Relaxed structures: GaAs0.125Sb0.875/InAs on AlAs0.25Sb0.75(001)

Each layer is strained to the substrate's lattice, and an alloy is one quasirandom cell.

A superlattice of the two layers (As28Ga24In24Sb20), relaxed in r2SCAN:
96
Lattice="8.5419 0 0 0 8.5419 0 0 0 36.6145" pbc="T T T"
Ga 4.262 4.272 0.731
Ga 4.182 0.002 0.817
Ga 0.01 4.245 0.776
Ga 0.096 0.029 0.858
As 2.161 0.024 2.285
Sb 6.389 0.017 2.287
Sb 6.385 4.247 2.281
Sb 2.158 4.257 2.289
Ga 2.147 6.508 3.691
Ga 2.225 2.047 3.777
Ga 6.404 6.405 3.771
Ga 6.305 2.128 3.855
Sb 0.01 2.119 5.269
As 4.251 2.114 5.269
Sb 0.021 6.422 5.263
Sb 4.257 6.421 5.27
Ga 4.27 0.095 6.732
Ga 4.256 4.171 6.707
Ga 8.541 0.001 6.811
Ga 0.013 4.269 6.789
Sb 2.151 0.014 8.307
Sb 6.389 0.017 8.307
Sb 2.153 4.253 8.304
Sb 6.389 4.253 8.308
Ga 2.151 6.403 9.831
Ga 2.136 2.135 9.851
Ga 6.409 2.118 9.879
Ga 6.388 6.423 9.852
Sb 0.019 2.122 11.401
Sb 4.255 2.118 11.399
Sb 0.015 6.423 11.398
Sb 4.254 6.425 11.399
Ga 0.002 4.259 12.921
Ga 4.27 4.273 12.894
Ga 0.1 0.017 12.995
Ga 4.178 0.001 12.978
As 2.155 0.022 14.435
Sb 6.395 0.015 14.438
Sb 2.152 4.262 14.437
Sb 6.389 4.251 14.445
Ga 2.139 6.511 15.849
Ga 2.221 2.047 15.933
Ga 6.414 6.41 15.941
Ga 6.299 2.124 16.02
Sb 0.012 2.112 17.413
As 4.241 2.109 17.408
Sb 0.029 6.43 17.424
Sb 4.252 6.426 17.41
In 4.269 0.084 19.104
In 4.243 4.18 19.059
In 8.54 0.009 19.208
In 0.03 4.261 19.16
As 6.381 4.251 20.628
As 2.162 0.019 20.691
As 6.376 0.02 20.687
As 2.165 4.25 20.683
In 2.139 2.136 22.247
In 6.403 2.151 22.226
In 2.161 6.405 22.204
In 6.38 6.392 22.186
As 8.537 6.402 23.714
As 4.276 2.14 23.775
As 8.537 2.14 23.764
As 4.275 6.402 23.765
In -0.001 4.284 25.288
In 4.271 4.273 25.309
In 4.273 8.54 25.302
In 8.539 8.529 25.282
As 2.13 4.275 26.835
As 6.411 4.274 26.833
As 2.13 8.539 26.834
As 6.411 8.538 26.832
In 2.133 2.138 28.375
In 6.408 2.136 28.368
In 2.134 6.404 28.38
In 6.407 6.406 28.372
As 4.275 2.141 29.914
As 8.537 2.141 29.912
As 4.276 6.401 29.913
As 8.537 6.402 29.913
In 8.54 0 31.44
In 4.273 8.539 31.445
In 4.286 4.274 31.466
In 8.526 4.272 31.46
As 2.132 4.277 32.977
As 6.41 4.276 33.037
As 2.131 8.536 32.972
As 6.411 8.537 32.982
In 2.136 2.135 34.496
In 6.408 2.107 34.545
In 2.121 6.408 34.517
In 6.419 6.435 34.564
As 0.026 2.116 36.073
As 4.249 2.116 36.066
As 0.023 6.426 36.125
As 4.247 6.428 36.071
